Crystal record: Ba2Sc2Sn2O (I4/mmm)

This crystal was derived from Ba2Y2Ge2O (I4/mmm; itself a constructed crystal) by replacing Ge by Sn, then replacing Y by Sc.

The geometry is from r2SCAN (VASP, 520 eV cutoff) under symmetry constraints. Values from PBEsol (VASP), the machine-learned potential MACE-MPA-0 and OFR2 (VASP) follow a separate relaxation.

Computing times, on virtual CPUs of a shared AMD EPYC server
Method | k-points | One run
r2SCAN (VASP) | 5×5×5 | 3.9 min on 1 CPU
PBEsol (VASP) | 5×5×5 | 1.9 min on 1 CPU
LAK (VASP) | 5×5×5 | 3.2 min on 1 CPU
OFR2 (VASP) | 5×5×5 | 86 s on 6 CPUs
HSE06 (VASP) | 4×4×4 | 14 min on 16 CPUs
MACE-MPA-0 | n/a | under 1 s on 1 CPU
One run is the wall time to compute the 7-atom cell from scratch, at fixed geometry with those k-points, plus any analysis of its bands, orbitals and charges, which differs between methods. Semilocal runs correct the energies, forces and stresses of HSE06 (VASP) for a coarse k-mesh, and a single run's time leaves them out.

Optical values are for the mean permittivity over polarisations, from direct transitions, broadened by 0.1 eV or more, and lack excitons, local fields and phonons. They have a k-mesh of their own (8×8×8), which can leave them a few per cent off. In tests on known crystals, the index and extinction at 193 nm were typically 0.1 off, and at times 0.6. OFR2 is an orbital-free form of r2SCAN, made for metals, which takes the density's Laplacian in place of the kinetic energy density.

The crystal is tetragonal (I4/mmm). Its primitive cell in extended XYZ format, in Å:
7
Lattice="0 -4.6333 0 -4.6333 0 0 2.3167 -2.3167 -9.0523" pbc="T T T"
O 0 0 0
Sn -2.317 -2.317 -2.029
Sn 0 -4.633 -7.024
Sc 0 -2.317 0
Sc -2.317 0 0
Ba -2.317 -2.317 -6.01
Ba 0 -4.633 -3.043

Property | r2SCAN | PBEsol | MACE-MPA-0 | OFR2
Formation energy (eV/atom) | −1.513 | −1.416 | −1.368 | −1.445
Volume per atom (Å³) | 27.76 | 26.57 | 27.46 | 26.85
Reflectance at 589 nm (%) | 39.2 | 43.1 | n/a | 42.6
Refractive index at 589 nm | 3.15 | 2.77 | n/a | 3.04
Extinction coefficient at 193 nm | 1.68 | 1.67 | n/a | 1.69
Bulk modulus (GPa) | n/a | n/a | 41 | n/a
Shear modulus (GPa) | n/a | n/a | 25 | n/a
Debye temperature from elasticity (K) | n/a | n/a | 235 | n/a
Highest TO phonon at Γ (cm⁻¹) | n/a | n/a | 312 | n/a

It has no band gap in r2SCAN. It has none in HSE06 either.

At 0 K, PBEsol in the program GPAW finds no imaginary vibration at the zone centre, though MACE-MPA-0 finds it unstable, with imaginary vibration in a supercell of 28 atoms (down to 47i cm⁻¹).